Relaxed structures: amorphous SiO2/HfO2 with an oxide layer of 50% Te and 50% V

Each slab has the added oxide between SiO2 below and HfO2 above. Learned potentials melted, quenched and relaxed it. DFT then relaxed only its middle, for up to 12 steps.

A slab (Hf24O114Si24Te4V4), relaxed in r2SCAN:
170
Lattice="10.5 0 0 0 10.5 0 0 0 30" pbc="T T F"
O 4.267 8.167 5.201
O 4.216 2.88 5.33
O 5.078 5.465 5.255
O 3.462 0.288 5.444
O 9.48 2.924 5.641
O 1.594 2.156 5.724
O 6.843 3.628 5.694
O 1.657 8.867 5.84
Si 5.203 6.975 5.88
Si 3.172 1.799 6.001
Si 5.261 3.991 5.955
O 6.788 7.422 5.983
Si 3.259 9.254 5.952
O 10.28 0.239 6.077
O 8.656 5.58 6.164
O 9.494 8.159 6.213
Si 0.085 1.847 6.273
Si 8.335 3.964 6.268
Si 8.275 7.118 6.645
Si 0.212 9.227 6.564
O 4.516 6.729 7.32
O 3.715 9.208 7.522
O 3.427 1.845 7.612
O 4.916 3.97 7.567
O 8.313 3.641 7.849
O 0.013 2.103 7.874
O 0.502 9.185 8.182
O 8.092 7.309 8.265
Si 3.869 7.798 8.32
Si 4.4 2.756 8.54
Si 9.313 2.744 8.742
O 2.362 7.375 8.748
O 5.733 1.923 8.935
O 8.409 1.477 9.217
Si 1.055 8.184 9.316
Si 8.611 7.244 9.786
O 10.252 7.325 9.816
O 4.433 8.211 9.8
O 3.666 3.346 9.86
O 10.076 3.545 9.949
Si 6.991 1.762 9.954
O 8.008 5.881 10.456
O 7.984 8.559 10.465
O 1.813 9.011 10.503
O 7.321 3.223 10.611
O 5.474 4.998 10.74
O 6.75 0.454 10.891
O 1.288 5.334 11.031
Si 3.305 8.517 10.968
Si 7.033 4.752 11.104
Si 4.344 3.929 11.226
Si 0.303 4.065 11.297
Si 7.48 9.642 11.53
O 3.096 7.165 11.808
O 3.875 9.673 11.954
O 4.951 2.667 12.055
O 1.165 2.98 12.124
Si 2.3 5.824 12.214
O 3.398 4.647 12.299
O 9.738 4.635 12.379
O 8.719 10.083 12.419
O 6.414 8.873 12.514
O 7.131 4.702 12.734
O 0.491 0.647 12.841
O 8.715 2.138 13.107
Si 9.434 0.672 13.347
V 5.032 9.612 13.272
Si 1.362 1.93 13.355
V 8.558 3.884 13.423
O 2.952 1.638 13.466
Si 4.486 2.134 13.52
O 1.566 6.088 13.633
O 5.326 0.756 13.839
O 4.382 8.718 14.435
Te 1.504 7.899 14.466
O 10.132 7.943 14.638
O 4.768 3.235 14.66
O 0.809 2.23 14.837
O 9.386 0.339 14.904
O 8.772 4.353 14.908
O 7.435 8.901 15.337
O 1.648 9.829 15.577
O 1.988 7.2 16.14
Te 8.776 8.046 16.147
Hf 0.242 0.881 16.261
V 5.247 3.499 16.375
O 6.928 2.919 16.503
Te 3.26 10.458 16.465
O 4.884 5.006 16.969
O 2.096 1.232 17.143
O 9.687 9.464 17.132
Te 7.535 1.191 17.237
O 9.354 1.972 17.328
O 4.456 2.338 17.261
O 0.133 6.015 17.544
Si 1.447 6.923 17.668
O 5.758 9.793 17.73
O 3.275 9.083 17.769
O 2.699 6.506 18.614
O 0.921 8.077 18.726
O 6.498 1.554 18.787
V 4.808 9.25 18.902
O 5.269 7.526 18.997
O 8.498 0.363 19.069
O 0.552 0.47 19.074
O 0.468 3.848 19.118
O 5.743 4.003 19.14
O 8.585 7.469 19.116
O 3.242 3.888 19.177
O 8.485 3.934 19.161
Hf 4.491 5.587 19.233
Hf 9.713 5.532 19.306
O 3.852 0.41 19.366
Hf 9.834 9.264 19.391
Hf 9.888 2.204 19.488
Hf 4.561 2.336 19.464
O 6.005 9.417 20.389
Hf 2.033 0.377 20.581
Hf 7.149 0.593 20.639
Hf 1.859 3.962 20.605
Hf 7.104 4.029 20.627
O 0.704 5.842 20.642
Hf 1.975 7.505 20.572
Hf 7.115 7.534 20.56
O 6.006 5.838 20.709
O 0.808 2.144 20.913
O 0.717 9.191 20.904
O 5.936 2.227 21.023
O 8.549 2.182 21.048
O 8.477 5.739 21.049
O 3.302 5.78 21.012
O 3.256 9.061 20.961
O 3.24 2.215 21.069
O 8.478 9.243 21.052
O 2.122 0.47 22.706
O 7.371 0.467 22.706
O 2.122 3.968 22.707
O 7.369 3.969 22.707
O 2.121 7.469 22.705
O 7.372 7.465 22.705
O 4.649 0.469 22.907
O 9.901 0.466 22.905
O 4.649 3.972 22.906
O 9.899 3.963 22.907
O 4.65 7.469 22.904
O 9.9 7.466 22.903
Hf 3.539 2.22 23.19
Hf 8.788 2.215 23.191
Hf 3.538 5.721 23.191
Hf 8.789 5.716 23.19
Hf 3.539 9.218 23.19
Hf 8.79 9.217 23.19
Hf 0.877 0.464 24.293
Hf 6.124 0.467 24.293
Hf 0.875 3.964 24.293
Hf 6.124 3.969 24.294
Hf 0.874 7.465 24.292
Hf 6.127 7.467 24.292
O 2.173 2.216 24.663
O 4.979 2.221 24.718
O 7.419 2.217 24.662
O 10.231 2.214 24.718
O 2.173 5.719 24.664
O 4.982 5.721 24.717
O 7.423 5.72 24.665
O 10.232 5.715 24.715
O 2.173 9.217 24.663
O 4.981 9.217 24.717
O 7.421 9.22 24.662
O 10.231 9.215 24.717

A slab (Hf24O114Si24Te4V4), relaxed in r2SCAN:
170
Lattice="10.5 0 0 0 10.5 0 0 0 30" pbc="T T F"
O 6.141 0.869 5.193
O 4.824 8.987 5.314
O 6.362 3.542 5.42
O 5.346 5.989 5.371
O 8.602 1.873 5.48
O 3.577 0.885 5.813
Si 7.016 2.098 5.82
Si 4.957 0.007 5.921
O 10.083 3.88 5.943
O 0.947 1.643 5.954
O 1.465 5.712 6.047
O 9.335 6.486 6.004
Si 5.143 7.518 5.981
Si 9.977 2.309 6.289
Si 5.979 4.816 6.349
Si 10.425 5.354 6.499
O 6.708 7.78 6.461
Si 2.174 0.802 6.634
O 1.809 9.721 6.606
O 3.753 7.246 6.844
Si 7.979 6.825 6.879
O 7.331 5.355 7.069
Si 2.366 6.455 7.198
O 6.782 2.084 7.433
O 5.356 10.391 7.519
O 5.014 4.557 7.63
O 1.222 7.476 7.743
O 9.706 1.882 7.835
Si 1.21 9.049 7.953
O 10.347 5.186 8.115
O 2.41 1.189 8.23
O 8.545 7.534 8.199
O 10.334 9.829 8.228
Si 6.513 0.741 8.29
O 2.702 5.34 8.325
O 7.905 10.429 8.308
Si 9.359 0.531 8.669
Si 4.13 4.897 8.946
O 2.152 9.319 9.246
Si 2.508 0.346 9.652
Si 9.967 5.108 9.685
O 6.199 1.157 9.791
Si 8.39 7.542 9.768
O 4.145 3.586 9.907
O 4.564 6.126 9.95
O 9.516 0.87 10.24
O 9.468 3.646 10.224
O 8.674 5.999 10.173
O 6.947 8.069 10.258
O 3.921 0.234 10.385
O 9.552 8.439 10.444
O 0.749 5.71 10.481
O 1.511 0.903 10.786
O 6.625 3.928 10.796
Si 5.3 0.717 11.045
Si 5.098 3.546 11.244
Si 0.05 0.912 11.491
Si 4.318 6.256 11.563
Te 8.25 3.588 11.797
Si 6.585 8.457 11.802
O 5.925 9.948 11.837
O 5.013 2.071 11.911
O 2.766 6.643 11.947
Si 1.191 6.14 11.977
O 7.918 1.865 12.117
Si 9.665 8.557 12.062
O 4.606 4.775 12.206
O 5.377 7.365 12.161
O 0.115 2.261 12.444
O 10.27 10.043 12.38
O 0.208 7.36 12.52
O 8.071 8.355 12.555
O 1.062 4.781 12.855
Si 0.87 3.29 13.501
O 2.203 2.635 14.056
Te 4.022 8.954 14.241
O 5.934 8.948 14.27
O 3.761 0.262 14.527
O 10.28 3.608 14.723
O 8.807 9.187 15.295
V 7.137 8.731 15.634
Hf 2.82 1.64 15.712
O 0.815 0.782 15.787
O 8.737 1.235 15.895
O 7.114 7.192 16.036
O 3.824 8.355 15.98
V 9.768 0.019 16.099
O 4.493 2.682 16.215
O 0.781 8.4 16.195
Te 10.344 3.272 16.604
O 1.766 3.335 16.71
O 6.32 9.618 16.895
Te 6.001 3.412 17.1
O 9.888 4.989 17.199
O 3.201 0.386 17.334
O 2.26 6.235 17.252
V 1.371 7.678 17.512
O 5.032 4.982 17.551
Hf 4.513 9.307 17.678
O 9.617 10.223 17.834
Hf 2.765 4.522 18.239
O 2.208 8.814 18.583
O 8.432 1.962 18.747
O 7.517 4.64 18.733
O 0.135 7.281 18.741
O 5.858 2.655 18.816
O 4.681 7.615 18.785
O 3.293 2.618 18.864
Hf 9.298 5.653 19.104
O 7.722 7.069 19.111
O 0.631 1.35 19.23
V 9.029 0.49 19.341
Hf 2.543 0.685 19.316
O 1.09 4.403 19.326
Hf 5.898 5.901 19.355
O 4.415 10.132 19.55
O 7.542 10.146 19.616
O 3.913 4.997 19.832
Hf 7.545 3.087 20.363
Hf 0.51 2.898 20.54
Hf 4.436 3.132 20.541
O 9.34 4.215 20.507
Hf 0.813 8.322 20.52
O 9.723 9.58 20.497
Hf 3.967 8.423 20.589
Hf 7.94 8.386 20.58
O 6.102 4.504 20.83
O 2.248 9.761 20.846
O 9.287 1.715 21.003
O 2.488 2.044 21.041
O 9.514 7.039 20.991
O 2.439 7.143 20.996
O 5.922 7.408 20.982
O 5.979 1.886 21.093
O 0.696 3.03 22.669
O 4.19 3.032 22.667
O 7.698 3.029 22.666
O 0.695 8.279 22.664
O 4.19 8.281 22.664
O 7.698 8.28 22.661
O 0.699 0.503 22.858
O 4.198 0.507 22.858
O 7.699 0.504 22.859
O 0.701 5.752 22.86
O 4.197 5.755 22.858
O 7.7 5.753 22.853
Hf 5.949 1.621 23.15
Hf 2.448 6.872 23.15
Hf 5.95 6.871 23.145
Hf 9.45 6.87 23.146
Hf 2.448 1.624 23.151
Hf 9.45 1.621 23.151
Hf 4.198 4.289 24.25
Hf 7.7 4.287 24.246
Hf 0.698 9.534 24.248
Hf 4.197 9.538 24.248
Hf 7.699 9.534 24.247
Hf 0.699 4.286 24.253
O 2.447 2.996 24.623
O 5.947 2.997 24.618
O 9.449 2.994 24.621
O 2.446 8.246 24.619
O 5.948 8.245 24.613
O 9.448 8.243 24.616
O 2.449 0.188 24.677
O 5.948 0.185 24.676
O 9.449 0.184 24.678
O 2.451 5.438 24.68
O 5.951 5.437 24.673
O 9.447 5.437 24.675

A slab (Hf24O114Si24Te4V4), relaxed in r2SCAN:
170
Lattice="10.5 0 0 0 10.5 0 0 0 30" pbc="T T F"
O 1.266 4.502 5.186
O 0.423 7.21 5.294
O 9.204 5.132 5.363
O 2.024 1.841 5.511
O 6.231 4.824 5.551
O 7.524 7.031 5.62
O 1.295 9.807 5.579
O 9.134 9.117 5.734
O 6.347 9.361 5.701
Si 0.225 5.643 5.75
O 3.734 3.728 5.895
Si 2.143 3.384 6.015
Si 7.704 5.474 5.957
Si 0.193 8.676 6.019
O 3.873 10.435 6.103
Si 2.305 0.413 6.245
Si 7.675 8.526 6.181
Si 4.957 4.532 6.579
Si 5.14 9.681 6.776
O 4.251 5.845 7.218
O 0.579 5.734 7.344
O 7.866 5.01 7.506
O 4.654 8.32 7.515
O 1.551 3.405 7.557
O 0.396 8.59 7.611
O 2.048 0.667 7.828
O 5.615 3.677 7.796
O 7.579 8.41 7.806
O 5.914 10.472 7.978
O 7.849 2.363 8.245
Si 7.139 3.821 8.325
Si 4.088 7.032 8.305
Si 1.022 4.642 8.469
O 2.556 7.418 8.655
O 10.299 1.347 8.812
Si 7.001 9.549 8.801
Si 1.189 8.236 8.959
Si 1.223 0.679 9.188
Si 8.748 1.428 9.223
O 8.287 10.405 9.157
O 10.229 4.634 9.475
O 2.24 4.922 9.535
O 4.938 6.664 9.642
O 0.192 7.291 9.813
O 1.308 9.647 9.756
O 7.183 4.226 9.868
O 6.254 9.162 10.179
O 1.873 1.635 10.293
Si 10.193 5.936 10.517
O 8.558 1.866 10.747
O 8.677 6.095 11.041
Si 2.265 5.017 11.183
Si 7.575 4.906 11.26
Si 4.96 6.446 11.263
O 0.817 5.605 11.65
O 3.492 5.929 11.667
Si 5.819 9.247 11.736
Si 1.699 2.195 11.795
O 6.159 5.479 11.785
O 2.504 3.584 11.858
O 5.22 7.797 12.094
O 4.588 10.257 12.091
Si 9.039 2.443 12.161
O 0.155 2.483 12.177
O 8.294 3.886 12.294
O 7.19 9.527 12.582
O 2.38 1.154 12.796
Si 3.451 0.028 13.245
O 8.504 1.518 13.364
O 9.896 9.592 13.476
O 2.532 9.288 13.72
Te 8.227 10.206 14.059
O 4.297 0.615 14.503
Hf 0.887 9.035 14.804
O 3.276 2.966 14.984
O 0.523 4.058 15.038
O 0.665 7.167 15.087
O 8.284 8.338 15.39
O 8.304 5.658 15.637
Te 6.824 6.843 15.611
O 6.073 2.108 15.828
V 4.43 1.721 15.882
V 1.862 3.436 15.86
O 10.043 10.205 16.081
O 5.536 5.482 16.234
Hf 10.231 5.768 16.167
O 1.865 9.75 16.564
O 1.476 2.011 16.782
O 2.201 4.824 16.832
Te 7.802 1.968 16.985
O 7.551 0.129 17.082
O 4.146 0.627 17.115
Hf 8.681 8.919 17.333
V 0.743 0.169 17.419
O 4.057 3.022 17.444
O 6.916 7.562 17.4
Hf 4.232 5.038 17.555
O 9.908 7.205 17.577
O 9.987 4.411 17.7
O 9.792 1.69 17.959
O 3.33 6.745 18.204
O 6.835 2.542 18.473
O 10.436 9.638 18.506
Te 0.186 3.12 18.841
Hf 3.563 1.673 18.88
O 1.742 0.754 19.085
O 5.359 5.398 19.195
O 8.248 8.472 19.314
O 8.22 5.917 19.465
O 5.261 0.864 19.599
O 1.258 6.124 19.579
O 8.027 0.75 19.669
Hf 9.942 7.05 19.735
Hf 6.535 7.228 19.707
V 2.753 6.933 19.797
O 4.756 8.217 19.829
Si 6.731 1.669 20.02
O 3.651 3.238 20.083
O 9.404 3.256 20.174
O 2.191 8.478 20.177
O 6.58 3.159 20.826
Hf 1.235 10.125 20.895
Hf 4.888 4.489 20.958
Hf 8.271 4.652 21.002
O 10.185 8.648 20.965
Hf 5.005 9.797 21.021
Hf 8.456 9.838 20.979
O 3.44 6.015 21.195
O 6.746 8.636 21.233
O 3.161 0.323 21.346
O 6.531 5.859 21.415
O 9.816 5.9 21.416
O 10.115 0.649 21.451
O 6.579 0.688 21.518
O 1.352 4.691 23.084
O 4.856 4.683 23.087
O 8.352 4.687 23.084
O 1.347 9.938 23.084
O 4.854 9.934 23.089
O 8.344 9.937 23.087
O 1.353 1.962 23.285
O 4.853 1.958 23.292
O 8.351 1.962 23.288
O 1.351 7.214 23.27
O 4.85 7.208 23.277
O 8.348 7.211 23.274
Hf 3.1 0.847 23.579
Hf 6.601 0.845 23.581
Hf 10.1 0.847 23.573
Hf 3.098 6.095 23.567
Hf 6.6 6.092 23.567
Hf 10.099 6.097 23.562
Hf 1.353 3.433 24.67
Hf 4.854 3.43 24.674
Hf 8.354 3.433 24.672
Hf 1.349 8.678 24.663
Hf 4.851 8.675 24.668
Hf 8.349 8.676 24.666
O 3.1 4.721 25.039
O 6.604 4.72 25.042
O 10.102 4.722 25.035
O 3.095 9.966 25.042
O 6.598 9.964 25.047
O 10.095 9.967 25.038
O 3.102 2.281 25.106
O 6.604 2.279 25.108
O 10.104 2.281 25.101
O 3.097 7.526 25.093
O 6.599 7.524 25.094
O 10.1 7.526 25.089

A slab (Hf24O114Si24Te4V4), relaxed in r2SCAN:
170
Lattice="10.5 0 0 0 10.5 0 0 0 30" pbc="T T F"
O 4.432 2.27 5.178
O 1.666 3.479 5.295
O 6.175 0.134 5.463
O 9.395 3.806 5.522
O 7.003 2.709 5.595
O 8.606 9.774 5.847
Si 5.783 1.675 5.905
Si 3.135 2.977 5.911
O 7.207 5.324 6.138
O 6.801 7.912 6.12
Si 0.353 3.848 6.246
Si 7.929 3.869 6.248
O 0.163 8.031 6.17
Si 7.053 9.508 6.289
O 0.58 0.2 6.403
O 3.737 4.37 6.476
O 2.503 6.864 6.622
Si 10.016 9.482 6.586
O 2.725 1.775 6.916
O 0.433 5.36 6.863
Si 6.63 6.561 7.025
Si 0.928 6.899 7.076
Si 3.577 5.791 7.222
O 5.041 6.431 7.313
Si 1.262 1.297 7.406
O 0.365 2.667 7.393
O 5.627 1.62 7.539
O 8.175 3.65 7.835
O 6.676 9.743 7.862
O 9.646 9.429 8.154
O 7.392 6.573 8.469
Si 6.426 0.661 8.597
O 0.65 7.372 8.631
O 2.892 5.455 8.653
O 1.536 0.612 8.835
O 7.923 1.244 8.86
Si 8.08 2.82 9.186
Si 10.22 8.527 9.349
O 5.468 0.369 9.826
O 9.505 2.907 9.886
O 9.444 5.424 9.928
Si 8.227 6.499 9.879
O 6.781 3.37 10.02
O 1.46 1.3 10.106
Si 2.833 4.804 10.133
O 8.941 7.912 10.094
O 1.348 4.162 10.169
O 4.116 3.799 10.317
Si 10.278 4.168 10.517
O 0.388 9.428 10.499
Si 5.524 3.424 11.062
Si 0.665 0.326 11.229
O 7.348 6.268 11.205
Si 5.36 0.446 11.409
O 2.867 5.837 11.384
O 9.951 1.223 11.83
O 5.428 2.003 11.813
O 3.902 10.412 11.855
O 10.124 3.927 12.116
O 6.519 10.016 12.08
O 5.815 4.474 12.248
O 5.081 6.982 12.18
Si 6.337 5.987 12.413
Si 3.535 6.697 12.57
O 2.683 8.09 12.609
O 1.455 10.498 12.589
Si 9.753 2.506 12.822
O 8.166 2.558 13.21
Te 3.03 9.773 13.417
Si 6.353 9.792 13.686
O 6.933 6.205 13.939
O 4.933 9.06 13.96
O 0.194 2.362 14.141
O 3.547 6.021 14.05
O 6.405 0.782 14.247
Si 7.379 2.022 14.529
O 7.392 8.766 14.452
O 6.357 3.16 15.091
Te 6.291 7.432 15.34
O 1.805 7.737 15.385
O 8.569 1.476 15.499
V 2.764 6.229 15.683
Te 10.421 7.989 15.656
V 10.05 2.389 15.818
O 1.809 5.005 15.987
O 9.585 3.861 16.142
O 0.13 9.789 16.134
O 2.828 0.15 16.404
O 5.692 9.955 16.418
O 7.409 7.163 16.823
Te 5.704 3.388 16.911
O 3.819 6.48 17.001
O 0.505 1.749 17.23
O 4.293 2.133 17.17
V 1.399 0.022 17.345
O 10.42 7.207 17.297
V 4.473 10.47 17.318
O 7.094 2.277 17.441
O 3.922 8.967 18.056
O 1.124 9.246 18.66
O 5.623 5.929 18.928
O 5.245 0.639 18.995
O 2.191 0.922 19.017
O 2.105 3.487 19.033
Hf 7.385 7.069 18.981
O 9.154 0.864 19.13
O 9.109 3.318 19.098
O 9.107 5.994 19.083
Hf 4.004 7.273 19.084
O 5.58 3.263 19.178
O 2.067 6.504 19.235
Hf 0.363 2.276 19.321
Hf 0.177 7.431 19.339
Hf 7.487 2.114 19.404
Hf 3.752 2.278 19.423
O 8.751 8.514 19.458
O 6 8.367 19.692
Hf 1.981 10.005 20.54
Hf 9.101 4.715 20.625
Hf 5.596 4.756 20.63
Hf 2.084 4.893 20.568
O 3.588 8.817 20.595
Hf 5.321 9.966 20.612
Hf 9.209 10.066 20.604
O 0.386 3.657 20.844
O 7.257 0.558 20.926
O 7.352 3.528 20.899
O 3.797 3.663 20.896
O 0.358 8.822 20.941
O 0.373 0.934 20.996
O 0.271 6.147 21.047
O 7.312 6.133 20.973
O 3.936 6.155 20.988
O 3.75 0.913 21.061
O 2.059 4.995 22.707
O 5.558 4.998 22.705
O 9.068 4.997 22.706
O 2.06 10.246 22.706
O 5.562 10.25 22.706
O 9.068 10.245 22.706
O 2.06 2.274 22.902
O 5.556 2.277 22.899
O 9.057 2.274 22.904
O 2.056 7.524 22.905
O 5.556 7.525 22.902
O 9.054 7.523 22.904
Hf 0.308 1.161 23.189
Hf 3.808 1.162 23.189
Hf 7.306 1.164 23.191
Hf 0.306 6.411 23.192
Hf 3.805 6.413 23.191
Hf 7.304 6.412 23.192
Hf 2.059 3.747 24.291
Hf 5.557 3.748 24.29
Hf 9.06 3.747 24.291
Hf 2.057 8.998 24.291
Hf 5.557 8.998 24.291
Hf 9.057 8.997 24.291
O 0.309 2.601 24.713
O 3.809 2.602 24.716
O 7.305 2.603 24.715
O 0.31 5.042 24.666
O 3.807 5.043 24.664
O 7.308 5.042 24.661
O 0.305 7.851 24.716
O 3.808 7.853 24.717
O 7.303 7.851 24.719
O 0.309 10.291 24.664
O 3.807 10.293 24.662
O 7.309 10.292 24.661

A slab (Hf24O114Si24Te4V4), relaxed in r2SCAN:
170
Lattice="10.5 0 0 0 10.5 0 0 0 30" pbc="T T F"
O 7.487 4.775 5.294
O 4.785 4.361 5.404
O 6.222 2.207 5.567
O 9.976 4.324 5.728
O 2.153 3.563 5.764
O 9.567 6.902 5.76
Si 6.265 3.812 5.853
O 1.538 8.068 5.98
O 0.274 1.742 6.053
Si 8.825 5.439 6.057
O 9.984 9.557 6.149
O 6.051 10.086 6.127
O 8.296 1.01 6.22
Si 0.625 3.317 6.298
Si 3.409 4.463 6.287
O 2.889 5.972 6.308
O 4.306 8.141 6.383
Si 10.488 8.053 6.498
Si 9.77 0.587 6.641
Si 6.728 1.001 6.55
Si 2.859 7.511 6.748
Si 5.507 8.925 7.13
O 6.395 3.799 7.473
O 8.242 5.737 7.544
O 6.797 7.999 7.568
O 3.838 4.085 7.821
O 0.604 3.731 7.852
O 0.049 7.833 8.149
O 9.853 0.628 8.248
O 6.477 1.127 8.178
O 2.609 7.785 8.332
Si 7.15 6.618 8.361
O 4.895 9.647 8.448
Si 5.287 4.387 8.483
O 5.663 5.964 8.549
Si 5.237 0.551 9.081
O 3.836 1.366 9.113
Si 1.26 8.174 9.198
Si 0.764 3.695 9.454
O 0.994 9.735 9.634
Si 10 10.413 9.685
O 7.952 6.801 9.755
O 8.923 9.241 9.941
O 1.743 2.514 9.973
O 9.721 3.492 9.954
O 5.614 3.948 9.966
O 1.54 4.991 10.056
Si 3.082 1.804 10.499
O 1.203 7.409 10.624
O 5.554 0.339 10.658
Si 8.062 8.109 10.691
O 9.646 1.028 10.81
O 6.513 8.544 10.767
O 7.369 2.488 11.112
Si 9.028 2.509 11.064
Si 5.826 3.089 11.289
Si 1.637 6.008 11.329
O 4.293 2.459 11.355
O 2.439 0.725 11.567
Si 5.578 9.514 11.595
O 4.209 8.693 11.887
O 3.129 6.25 12.011
O 8.506 7.866 12.206
O 9.639 3.073 12.448
O 0.565 5.43 12.416
O 5.798 3.756 12.759
Si 4.134 7.308 12.82
O 8.428 5.314 12.97
O 6.121 10.042 13.042
Si 9.851 4.547 13.085
O 5.686 6.909 13.201
O 0.735 9.877 13.278
Te 2.473 0.322 13.421
Hf 7.676 6.904 13.726
O 8.652 0.56 13.797
O 3.775 2.225 14.019
Si 5.135 3.116 14.093
O 3.351 7.778 14.157
V 6.955 0.428 14.322
O 1.468 1.6 14.348
V 9.884 9.962 14.413
O 10.159 4.298 14.649
O 6.278 2.008 14.669
O 8.981 8.504 14.657
O 5.029 4.184 15.263
O 8.472 6.3 15.618
V 2.607 2.359 15.716
O 1.049 8.217 15.669
O 6.883 10.091 15.656
O 2.258 3.88 15.846
V 2.723 8.112 15.795
O 10.133 10.44 15.975
O 7.537 3.934 16.259
O 3.273 9.62 16.311
Te 9.301 4.632 16.36
O 4.234 1.917 16.649
Hf 9.6 7.962 16.742
O 3.208 6.841 16.825
Hf 5.795 3.257 16.898
O 1.718 1.53 16.96
O 0.024 6.349 17.26
O 9.269 2.303 17.6
Hf 3.628 0.513 18.099
Hf 0.199 0.556 18.07
O 4.835 4.327 18.246
O 8.145 7.826 18.152
O 10.354 9.039 18.248
O 1.76 4.502 18.623
Hf 3.387 5.83 18.576
O 5.104 9.919 18.565
O 6.538 2.365 18.716
O 1.947 10.209 18.757
O 8.684 0.305 18.923
O 8.757 5.175 18.877
Te 7.056 6.076 19.011
Te 8.485 2.163 19.298
Hf 0.197 5.865 19.278
O 4.813 6.992 19.32
O 2.007 7.006 19.399
O 0.419 1.88 19.581
O 3.573 2.034 19.562
Hf 8.731 8.871 20.024
Hf 1.742 3.203 20.167
Hf 5.102 3.344 20.154
Hf 1.52 8.786 20.197
Hf 5.308 8.751 20.172
O 10.208 7.427 20.343
O 6.62 4.683 20.448
O 7.186 7.344 20.395
O 3.532 4.542 20.572
O 0.219 4.475 20.682
O 3.455 9.468 20.69
O 6.977 9.838 20.673
O 10.436 9.927 20.701
O 1.719 3.355 22.292
O 5.221 3.352 22.291
O 8.716 3.354 22.289
O 1.723 8.605 22.296
O 5.217 8.603 22.29
O 8.718 8.603 22.293
O 1.719 0.633 22.488
O 5.217 0.632 22.489
O 8.718 0.63 22.487
O 1.719 5.883 22.487
O 5.219 5.881 22.484
O 8.719 5.882 22.487
Hf 3.469 4.769 22.773
Hf 6.968 4.769 22.773
Hf 10.468 4.77 22.774
Hf 3.468 10.018 22.778
Hf 6.966 10.019 22.775
Hf 10.468 10.02 22.777
Hf 1.718 2.106 23.877
Hf 5.218 2.106 23.877
Hf 8.717 2.107 23.874
Hf 1.72 7.354 23.879
Hf 5.219 7.355 23.875
Hf 8.719 7.355 23.878
O 3.47 3.401 24.249
O 10.466 3.402 24.248
O 6.966 8.652 24.249
O 3.466 0.959 24.303
O 6.969 0.96 24.299
O 10.468 0.961 24.302
O 6.968 3.403 24.251
O 3.47 6.208 24.299
O 6.969 6.21 24.299
O 10.47 6.209 24.301
O 3.472 8.65 24.255
O 10.468 8.651 24.252
